Relaxed crystal structures

CsAuSi (Immm), relaxed in r2SCAN:
{"group": "Immm", "cell": {"a": 4.638, "b": 8.449, "c": 10.859}, "sites": [["Cs", "4i", 0, 0, 0.3007], ["Au", "4g", 0, 0.2073, 0], ["Si", "4h", 0, 0.3673, 0.5]]}

Li2Be3Si (P63/mmc), relaxed in r2SCAN:
{"group": "P6_3/mmc", "cell": {"a": 4.56, "c": 7.379}, "sites": [["Li", "4f", "1/3", "2/3", 0.5641], ["Si", "2a", 0, 0, 0], ["Be", "6h", 0.1696, 0.3392, 0.25]]}

Li2Be3Si (R-3m), relaxed in r2SCAN:
{"group": "R-3m", "cell": {"a": 4.528, "c": 11.202}, "sites": [["Li", "6c", 0, 0, 0.3734], ["Si", "3a", 0, 0, 0], ["Be", "9d", 0.5, 0, 0.5]]}

Li7Be4Si3B (P-43m), relaxed in r2SCAN:
{"group": "P-43m", "cell": {"a": 5.553}, "sites": [["B", "1a", 0, 0, 0], ["Si", "3c", 0, 0.5, 0.5], ["Be", "4e", 0.249, 0.249, 0.249], ["Li", "4e", 0.7568, 0.7568, 0.7568], ["Li", "3d", 0.5, 0, 0]]}

Li2Be3Si (P312), relaxed in r2SCAN:
{"group": "P312", "cell": {"a": 3.838, "c": 18.559}, "sites": [["Li", "2g", 0, 0, 0.1568], ["Li", "2g", 0, 0, 0.3164], ["Li", "2h", "1/3", "2/3", 0.075], ["Be", "1e", "2/3", "1/3", 0], ["Be", "2i", "2/3", "1/3", 0.2266], ["Be", "6l", 0.0004, 0.3343, 0.4498], ["Si", "1a", 0, 0, 0], ["Si", "2h", "1/3", "2/3", 0.2275]]}

Li2Be3Si (P-3), relaxed in r2SCAN:
{"group": "P-3", "cell": {"a": 3.883, "c": 34.509}, "sites": [["Si", "2d", "1/3", "2/3", 0.0601], ["Be", "2c", 0, 0, 0.0601], ["Li", "2d", "1/3", "2/3", 0.9788], ["Li", "2d", "1/3", "2/3", 0.9006], ["Si", "2d", "1/3", "2/3", 0.8193], ["Be", "2c", 0, 0, 0.1805], ["Li", "2d", "1/3", "2/3", 0.1421], ["Li", "2d", "1/3", "2/3", 0.221], ["Si", "2d", "1/3", "2/3", 0.3022], ["Be", "2c", 0, 0, 0.3018], ["Li", "2d", "1/3", "2/3", 0.7352], ["Li", "2d", "1/3", "2/3", 0.6498], ["Be", "6g", 0.3344, 0.0018, 0.4206], ["Be", "6g", 0.6667, 0.0004, 0.4738]]}
